Relaxed structures from a DFT study of Al(iPr-amd)I adsorbed on Al-terminated θ-CuAl2(001)

They can include metastable forms and reference structures, such as a clean host or a free molecule. Learned potentials proposed many of the starting structures, and made any amorphous part.

A slab (Al81C8Cu30H17IN2), relaxed in rev-vdW-DF2 with the first 60 atoms held:
139
Lattice="13.5152 0 0 0 13.5152 0 0 0 25" pbc="T T F"
Al 2.275 0.068 6
Al 5.474 0.428 6
Al 13.447 2.275 6
Al 3.131 2.635 6
Al 7.681 2.771 6
Al 10.88 3.131 6
Al 5.338 4.978 6
Al 8.537 5.338 6
Al 13.087 5.474 6
Al 2.771 5.834 6
Al 10.744 7.681 6
Al 0.428 8.041 6
Al 4.978 8.177 6
Al 8.177 8.537 6
Al 2.635 10.384 6
Al 5.834 10.744 6
Al 10.384 10.88 6
Al 0.068 11.24 6
Al 8.041 13.087 6
Al 11.24 13.447 6
Cu 0 0 7.218
Cu 9.461 1.352 7.218
Cu 5.406 2.703 7.218
Cu 1.352 4.055 7.218
Cu 10.812 5.406 7.218
Cu 6.758 6.758 7.218
Cu 2.703 8.109 7.218
Cu 12.164 9.461 7.218
Cu 8.109 10.812 7.218
Cu 4.055 12.164 7.218
Al 3.987 0.924 8.435
Al 7.186 1.284 8.435
Al 11.736 1.419 8.435
Al 1.419 1.779 8.435
Al 9.393 3.627 8.435
Al 12.591 3.987 8.435
Al 3.627 4.122 8.435
Al 6.826 4.482 8.435
Al 1.284 6.33 8.435
Al 4.482 6.69 8.435
Al 9.033 6.826 8.435
Al 12.232 7.186 8.435
Al 6.69 9.033 8.435
Al 9.889 9.393 8.435
Al 0.924 9.529 8.435
Al 4.122 9.889 8.435
Al 12.096 11.736 8.435
Al 1.779 12.096 8.435
Al 6.33 12.232 8.435
Al 9.529 12.591 8.435
Cu 0 0 9.653
Cu 9.461 1.352 9.653
Cu 5.406 2.703 9.653
Cu 1.352 4.055 9.653
Cu 10.812 5.406 9.653
Cu 6.758 6.758 9.653
Cu 2.703 8.109 9.653
Cu 12.164 9.461 9.653
Cu 8.109 10.812 9.653
Cu 4.055 12.164 9.653
Al 11.206 13.405 10.748
Al 2.286 0.068 10.818
Al 5.517 0.396 10.765
Al 13.419 2.278 10.813
Al 3.123 2.613 10.815
Al 7.686 2.77 10.827
Al 10.882 3.124 10.816
Al 5.331 4.982 10.814
Al 8.549 5.33 10.848
Al 13.087 5.498 10.822
Al 2.792 5.83 10.816
Al 10.716 7.711 10.769
Al 0.411 8.042 10.812
Al 5.01 8.216 10.791
Al 8.181 8.549 10.809
Al 2.634 10.389 10.827
Al 10.346 10.87 10.844
Al 0.06 11.235 10.849
Al 8.048 13.06 10.828
Al 5.861 10.749 10.874
Cu 9.434 1.317 12.132
Cu 5.407 2.691 12.126
Cu 1.345 4.055 12.132
Cu 6.799 6.715 12.099
Cu 2.704 8.104 12.121
Cu 8.096 10.806 12.069
Cu 13.511 13.505 12.127
Cu 10.794 5.441 12.15
Cu 12.083 9.509 12.178
Cu 4.137 12.142 12.183
Al 7.075 1.062 12.97
Al 9.156 7.163 13.025
Al 4.255 9.808 13.027
Al 11.826 11.89 12.971
Al 3.95 0.919 13.059
Al 11.702 1.398 13.09
Al 1.462 1.757 13.079
Al 9.371 3.619 13.106
Al 12.546 3.902 13.064
Al 3.654 4.197 13.071
Al 6.886 4.44 13.09
Al 1.224 6.355 13.079
Al 4.521 6.684 13.089
Al 12.257 7.221 13.078
Al 0.914 9.559 13.087
Al 1.789 12.04 13.087
Al 6.805 8.864 13.226
Al 9.258 12.661 13.404
Al 9.819 9.784 13.518
Al 6.431 12.001 13.475
N 9.319 10.524 15.35
N 7.143 11.673 15.335
C 8.679 11.955 15.29
H 12.247 10.337 15.44
Al 7.519 9.749 15.489
H 4.367 11.857 15.504
H 5.371 0.508 15.566
H 11.032 8.314 15.651
H 11.701 11.913 16.048
H 8.734 0.356 16.271
H 6.944 0.859 16.302
C 11.707 10.837 16.261
C 6.042 0.247 16.402
C 10.315 10.214 16.442
H 4.987 10.47 16.45
C 4.921 11.566 16.413
C 6.292 12.249 16.446
C 9.143 12.864 16.416
H 10.231 12.978 16.392
C 10.519 8.7 16.548
H 9.58 8.146 16.677
H 12.292 10.68 17.18
H 5.535 0.546 17.332
H 4.327 11.89 17.281
H 11.161 8.479 17.415
H 9.883 10.567 17.394
H 6.776 11.995 17.404
H 8.861 12.523 17.427
I 6.977 8.767 17.815

A slab (Al81C8Cu30H17IN2), relaxed in rev-vdW-DF2 with the first 60 atoms held:
139
Lattice="13.5152 0 0 0 13.5152 0 0 0 25" pbc="T T F"
Al 2.275 0.068 6
Al 5.474 0.428 6
Al 13.447 2.275 6
Al 3.131 2.635 6
Al 7.681 2.771 6
Al 10.88 3.131 6
Al 5.338 4.978 6
Al 8.537 5.338 6
Al 13.087 5.474 6
Al 2.771 5.834 6
Al 10.744 7.681 6
Al 0.428 8.041 6
Al 4.978 8.177 6
Al 8.177 8.537 6
Al 2.635 10.384 6
Al 5.834 10.744 6
Al 10.384 10.88 6
Al 0.068 11.24 6
Al 8.041 13.087 6
Al 11.24 13.447 6
Cu 0 0 7.218
Cu 9.461 1.352 7.218
Cu 5.406 2.703 7.218
Cu 1.352 4.055 7.218
Cu 10.812 5.406 7.218
Cu 6.758 6.758 7.218
Cu 2.703 8.109 7.218
Cu 12.164 9.461 7.218
Cu 8.109 10.812 7.218
Cu 4.055 12.164 7.218
Al 3.987 0.924 8.435
Al 7.186 1.284 8.435
Al 11.736 1.419 8.435
Al 1.419 1.779 8.435
Al 9.393 3.627 8.435
Al 12.591 3.987 8.435
Al 3.627 4.122 8.435
Al 6.826 4.482 8.435
Al 1.284 6.33 8.435
Al 4.482 6.69 8.435
Al 9.033 6.826 8.435
Al 12.232 7.186 8.435
Al 6.69 9.033 8.435
Al 9.889 9.393 8.435
Al 0.924 9.529 8.435
Al 4.122 9.889 8.435
Al 12.096 11.736 8.435
Al 1.779 12.096 8.435
Al 6.33 12.232 8.435
Al 9.529 12.591 8.435
Cu 0 0 9.653
Cu 9.461 1.352 9.653
Cu 5.406 2.703 9.653
Cu 1.352 4.055 9.653
Cu 10.812 5.406 9.653
Cu 6.758 6.758 9.653
Cu 2.703 8.109 9.653
Cu 12.164 9.461 9.653
Cu 8.109 10.812 9.653
Cu 4.055 12.164 9.653
Al 2.282 0.084 10.815
Al 5.49 0.431 10.792
Al 13.468 2.255 10.814
Al 3.139 2.618 10.811
Al 7.695 2.782 10.801
Al 10.951 3.086 10.761
Al 5.348 5.001 10.839
Al 8.526 5.321 10.779
Al 13.142 5.488 10.795
Al 2.806 5.825 10.776
Al 10.669 7.684 10.828
Al 0.422 8.033 10.8
Al 5 8.199 10.82
Al 2.621 10.389 10.82
Al 5.822 10.719 10.784
Al 10.389 10.877 10.827
Al 0.076 11.221 10.81
Al 8.025 13.102 10.801
Al 11.244 13.408 10.802
Al 8.124 8.544 10.883
Cu 9.475 1.325 12.104
Cu 5.424 2.713 12.127
Cu 1.393 4.033 12.108
Cu 10.942 5.331 12.069
Cu 2.698 8.138 12.112
Cu 8.123 10.86 12.088
Cu 4.032 12.169 12.107
Cu 0.012 13.499 12.121
Cu 12.087 9.425 12.156
Cu 6.818 6.822 12.285
Al 9.452 3.568 13.018
Al 3.665 4.199 13.046
Al 12.386 7.127 13.018
Al 9.729 9.216 13.021
Al 6.316 12.309 13.012
Al 3.979 0.93 13.093
Al 7.19 1.247 13.095
Al 11.748 1.415 13.093
Al 1.488 1.745 13.091
Al 12.66 3.87 13.072
Al 6.946 4.396 13.073
Al 1.35 6.302 13.114
Al 4.409 6.693 13.101
Al 0.886 9.548 13.096
Al 4.213 9.873 13.063
Al 12.079 11.727 13.101
Al 1.756 12.018 13.079
Al 9.603 12.574 13.078
Al 9.21 6.401 13.229
Al 6.738 9.29 13.308
Al 7.003 6.944 14.744
C 8.976 8.47 14.933
N 8.969 6.93 15.074
N 7.513 8.825 15.08
H 6.851 11.52 15.35
H 11.38 5.435 15.468
H 10.99 9 15.53
H 9.811 10.291 15.722
H 9.233 4.224 15.79
C 9.954 9.207 15.841
H 11.61 7.122 15.989
H 5.852 9.388 16.139
C 11.1 6.18 16.23
C 9.577 6.315 16.302
C 6.939 9.54 16.279
C 7.168 11.051 16.295
I 5.182 6.164 16.411
H 8.219 11.323 16.467
C 8.979 4.939 16.589
H 7.886 4.963 16.689
H 9.873 8.968 16.911
H 6.569 11.502 17.101
H 11.488 5.829 17.199
H 9.318 6.971 17.151
H 9.396 4.551 17.531
H 7.333 7.852 17.642
C 7.301 8.949 17.649
H 8.26 9.332 18.022
H 6.529 9.242 18.376

A slab (Al81C8Cu30H17IN2), relaxed in rev-vdW-DF2 with the first 60 atoms held:
139
Lattice="13.5152 0 0 0 13.5152 0 0 0 25" pbc="T T F"
Al 2.275 0.068 6
Al 5.474 0.428 6
Al 13.447 2.275 6
Al 3.131 2.635 6
Al 7.681 2.771 6
Al 10.88 3.131 6
Al 5.338 4.978 6
Al 8.537 5.338 6
Al 13.087 5.474 6
Al 2.771 5.834 6
Al 10.744 7.681 6
Al 0.428 8.041 6
Al 4.978 8.177 6
Al 8.177 8.537 6
Al 2.635 10.384 6
Al 5.834 10.744 6
Al 10.384 10.88 6
Al 0.068 11.24 6
Al 8.041 13.087 6
Al 11.24 13.447 6
Cu 0 0 7.218
Cu 9.461 1.352 7.218
Cu 5.406 2.703 7.218
Cu 1.352 4.055 7.218
Cu 10.812 5.406 7.218
Cu 6.758 6.758 7.218
Cu 2.703 8.109 7.218
Cu 12.164 9.461 7.218
Cu 8.109 10.812 7.218
Cu 4.055 12.164 7.218
Al 3.987 0.924 8.435
Al 7.186 1.284 8.435
Al 11.736 1.419 8.435
Al 1.419 1.779 8.435
Al 9.393 3.627 8.435
Al 12.591 3.987 8.435
Al 3.627 4.122 8.435
Al 6.826 4.482 8.435
Al 1.284 6.33 8.435
Al 4.482 6.69 8.435
Al 9.033 6.826 8.435
Al 12.232 7.186 8.435
Al 6.69 9.033 8.435
Al 9.889 9.393 8.435
Al 0.924 9.529 8.435
Al 4.122 9.889 8.435
Al 12.096 11.736 8.435
Al 1.779 12.096 8.435
Al 6.33 12.232 8.435
Al 9.529 12.591 8.435
Cu 0 0 9.653
Cu 9.461 1.352 9.653
Cu 5.406 2.703 9.653
Cu 1.352 4.055 9.653
Cu 10.812 5.406 9.653
Cu 6.758 6.758 9.653
Cu 2.703 8.109 9.653
Cu 12.164 9.461 9.653
Cu 8.109 10.812 9.653
Cu 4.055 12.164 9.653
Al 2.319 0.134 10.823
Al 5.511 0.4 10.76
Al 13.441 2.281 10.834
Al 10.889 3.125 10.822
Al 5.341 4.959 10.834
Al 8.51 5.308 10.79
Al 13.08 5.493 10.801
Al 2.808 5.817 10.783
Al 10.732 7.686 10.809
Al 0.407 8.032 10.799
Al 4.981 8.162 10.809
Al 8.198 8.519 10.8
Al 2.597 10.364 10.795
Al 5.841 10.683 10.778
Al 10.405 10.913 10.823
Al 0.079 11.249 10.809
Al 8.036 13.076 10.801
Al 11.248 13.449 10.818
Al 3.165 2.677 10.882
Al 7.652 2.783 10.864
Cu 9.455 1.374 12.133
Cu 1.322 4.068 12.098
Cu 10.799 5.408 12.114
Cu 6.753 6.764 12.099
Cu 2.695 8.086 12.104
Cu 12.158 9.485 12.124
Cu 8.151 10.794 12.114
Cu 4.049 12.034 12.064
Cu 0.073 0.058 12.16
Cu 5.352 2.642 12.24
Al 1.681 1.81 13.035
Al 9.249 3.702 13.045
Al 1.192 6.358 13.017
Al 4.472 6.606 13.041
Al 1.753 11.984 13.024
Al 7.224 1.089 13.091
Al 11.749 1.451 13.112
Al 12.554 3.941 13.078
Al 9.013 6.809 13.102
Al 12.234 7.191 13.102
Al 6.694 9.037 13.095
Al 9.876 9.292 13.067
Al 0.918 9.51 13.111
Al 4.187 9.786 13.069
Al 12.087 11.792 13.09
Al 6.343 12.132 13.068
Al 9.591 12.594 13.101
Al 4.247 0.552 13.21
Al 6.743 4.582 13.236
Al 3.441 4.242 13.298
Al 5.211 2.625 14.715
C 2.772 1.982 14.935
N 3.978 1.06 15.045
N 3.407 3.368 15.081
H 3.533 11.834 15.264
H 0.761 2.36 15.645
H 2.022 5.866 15.587
H 1.236 0.662 15.674
C 1.601 1.682 15.865
H 0.987 4.443 15.861
H 4.517 5.771 15.947
H 5.303 13.369 16.031
C 4.253 0.15 16.21
I 7.333 2.164 16.209
C 1.852 4.997 16.248
C 3.431 12.376 16.217
C 3.117 4.143 16.337
H 2.363 12.556 16.404
C 4.306 5.021 16.726
H 1.819 1.765 16.94
H 5.222 4.432 16.89
H 3.8 11.713 17.015
H 2.98 3.406 17.145
H 1.591 5.392 17.242
C 4.206 0.815 17.594
H 4.608 1.837 17.585
H 4.08 5.556 17.661
H 3.189 0.836 18.007
H 4.829 0.232 18.289
